Relaxed surfaces of Pd3Ga (P63/mmc)

Miller indices refer to the conventional cell with roughly a = 5.6 Å, c = 4.4 Å. A slab's termination, or an adsorbate's site, needn't be the most stable one. Unless it was free, the lattice is the bulk crystal's, which may come from another functional.

A (10-10) slab (6 Ga and 18 Pd atoms), relaxed in r2SCAN with the first 8 atoms held:
24
Lattice="4.3937 0 0 0 5.557 0 0 0 27.1527" pbc="T T F"
Ga 1.098 0 11.972
Pd 1.098 2.778 11.952
Pd 3.295 1.372 12.764
Pd 3.295 4.185 12.764
Pd 1.098 1.372 14.388
Pd 1.098 4.185 14.388
Ga 3.295 0 15.18
Pd 3.295 2.778 15.2
Pd 1.098 0 7.182
Ga 1.098 2.778 7.379
Pd 3.295 1.429 7.919
Pd 3.295 4.128 7.919
Pd 1.098 1.398 9.588
Pd 1.098 4.159 9.588
Pd 3.295 0 10.385
Ga 3.295 2.778 10.376
Pd 1.098 0 16.768
Ga 1.098 2.778 16.776
Pd 3.295 1.398 17.565
Pd 3.295 4.159 17.565
Pd 1.098 1.429 19.233
Pd 1.098 4.128 19.233
Ga 3.295 2.778 19.774
Pd 3.295 0 19.97

A (10-10) slab (6 Ga and 18 Pd atoms), relaxed in r2SCAN with the first 8 atoms held:
24
Lattice="4.3937 0 0 0 5.557 0 0 0 27.0935" pbc="T T F"
Pd 1.098 1.406 11.952
Pd 1.098 4.151 11.952
Ga 3.295 2.778 12.745
Pd 3.295 0 12.764
Ga 1.098 0 14.349
Pd 1.098 2.778 14.329
Pd 3.295 1.372 15.141
Pd 3.295 4.185 15.141
Pd 1.098 1.365 7.358
Pd 1.098 4.192 7.358
Pd 3.295 2.778 7.826
Ga 3.295 0 7.991
Pd 1.098 0 9.628
Ga 1.098 2.778 9.601
Pd 3.295 1.427 10.282
Pd 3.295 4.13 10.282
Pd 1.098 1.351 16.811
Pd 1.098 4.206 16.811
Ga 3.295 0 17.492
Pd 3.295 2.778 17.466
Ga 1.098 2.778 19.103
Pd 1.098 0 19.267
Pd 3.295 1.413 19.736
Pd 3.295 4.144 19.736

A (0001) slab (6 Ga and 18 Pd atoms), relaxed in r2SCAN with the first 8 atoms held:
24
Lattice="5.557 0 0 -2.7785 4.8125 0 0 0 25.2643" pbc="T T F"
Pd 0 1.624 11.534
Ga 2.778 1.604 11.534
Pd -1.372 4.001 11.534
Pd 1.372 4.001 11.534
Pd 1.406 0.812 13.731
Pd 4.151 0.812 13.731
Ga 0 3.208 13.731
Pd 2.778 3.189 13.731
Pd 0 1.623 7.139
Pd -1.373 4.001 7.139
Pd 1.373 4.001 7.139
Ga 2.778 1.604 7.254
Pd 1.396 0.806 9.338
Pd 4.161 0.806 9.338
Ga 0 3.208 9.293
Pd 2.778 3.2 9.338
Pd 0 1.612 15.926
Pd -1.382 4.006 15.926
Pd 1.382 4.006 15.926
Ga 2.778 1.604 15.971
Ga 0 3.208 18.01
Pd 1.406 0.812 18.126
Pd 4.151 0.812 18.126
Pd 2.778 3.189 18.126

A (20-21) slab (10 Ga and 30 Pd atoms), relaxed in r2SCAN with the first 8 atoms held:
40
Lattice="5.557 0 0 2.7785 10.0189 0 0 0 23.0909" pbc="T T F"
Ga 2.778 2.12 11.37
Pd 5.557 2.11 11.387
Pd 4.151 7.134 11.361
Pd 6.963 7.134 11.361
Pd 1.406 4.427 11.73
Pd 4.151 4.427 11.73
Ga 2.778 9.441 11.721
Pd 5.557 9.451 11.704
Pd 2.778 4.076 7.053
Pd 4.199 9.337 7.203
Pd 6.915 9.337 7.203
Ga 5.557 4.316 7.319
Pd 5.557 1.751 7.415
Pd 4.156 6.49 7.487
Pd 6.958 6.49 7.487
Ga 2.778 1.53 7.634
Pd 2.778 8.142 9.217
Ga 5.557 8.234 9.19
Pd 1.407 3.25 9.258
Pd 4.15 3.25 9.258
Pd 1.382 0.515 9.629
Pd 4.175 0.515 9.629
Ga 2.778 5.522 9.587
Pd 5.557 5.599 9.627
Pd 1.396 1.027 13.462
Pd 4.161 1.027 13.462
Ga 2.778 6.039 13.504
Pd 5.557 5.962 13.464
Pd 4.15 8.311 13.833
Pd 6.964 8.311 13.833
Ga 5.557 3.327 13.901
Pd 2.778 3.419 13.874
Ga 5.557 0.012 15.457
Pd 4.156 5.071 15.604
Pd 6.958 5.071 15.604
Pd 5.557 9.81 15.676
Ga 5.557 7.245 15.772
Pd 1.358 2.224 15.888
Pd 4.199 2.224 15.888
Pd 2.778 7.485 16.038

A (30-31) slab (14 Ga and 42 Pd atoms), relaxed in r2SCAN with the first 24 atoms held:
56
Lattice="5.557 0 0 2.7785 14.0322 0 0 0 24.1116" pbc="T T F"
Pd 1.406 3.374 10.163
Pd 4.151 3.374 10.163
Ga 2.778 5.709 10.172
Pd 5.557 5.716 10.154
Pd 1.406 0.753 10.935
Pd 4.151 0.753 10.935
Pd 2.778 12.443 10.944
Ga 5.557 12.45 10.926
Pd 4.151 7.501 11.67
Pd 6.963 7.501 11.67
Ga 2.778 9.836 11.679
Pd 5.557 9.843 11.661
Ga 2.778 2.545 12.433
Pd 1.406 4.881 12.442
Pd 4.151 4.881 12.442
Pd 5.557 2.539 12.451
Pd 4.151 11.628 13.177
Pd 6.963 11.628 13.177
Ga 2.778 13.964 13.186
Pd 5.557 13.97 13.167
Ga 2.778 6.673 13.939
Pd 4.151 9.008 13.949
Pd 6.963 9.008 13.949
Pd 5.557 6.666 13.958
Pd 2.778 11.338 7.228
Pd 4.219 9.019 7.253
Pd 6.895 9.019 7.253
Ga 5.557 11.322 7.433
Pd 2.778 3.848 7.857
Pd 1.403 6.29 7.903
Pd 4.154 6.29 7.903
Ga 5.557 4.13 8.068
Pd 5.557 1.643 8.559
Pd 4.191 13.255 8.624
Pd 6.923 13.255 8.624
Ga 2.778 1.434 8.772
Pd 2.778 8.167 9.396
Ga 5.557 8.249 9.38
Pd 4.162 10.592 9.495
Pd 6.952 10.592 9.495
Pd 1.395 1.79 14.616
Pd 4.162 1.79 14.616
Ga 5.557 4.132 14.731
Pd 2.778 4.215 14.716
Ga 2.778 10.948 15.339
Pd 4.144 13.159 15.487
Pd 6.97 13.159 15.487
Pd 5.557 10.739 15.553
Ga 5.557 8.251 16.044
Pd 1.403 6.091 16.208
Pd 4.154 6.091 16.208
Pd 2.778 8.534 16.255
Ga 5.557 1.06 16.679
Pd 2.778 1.044 16.883
Pd 1.338 3.362 16.859
Pd 4.219 3.362 16.859
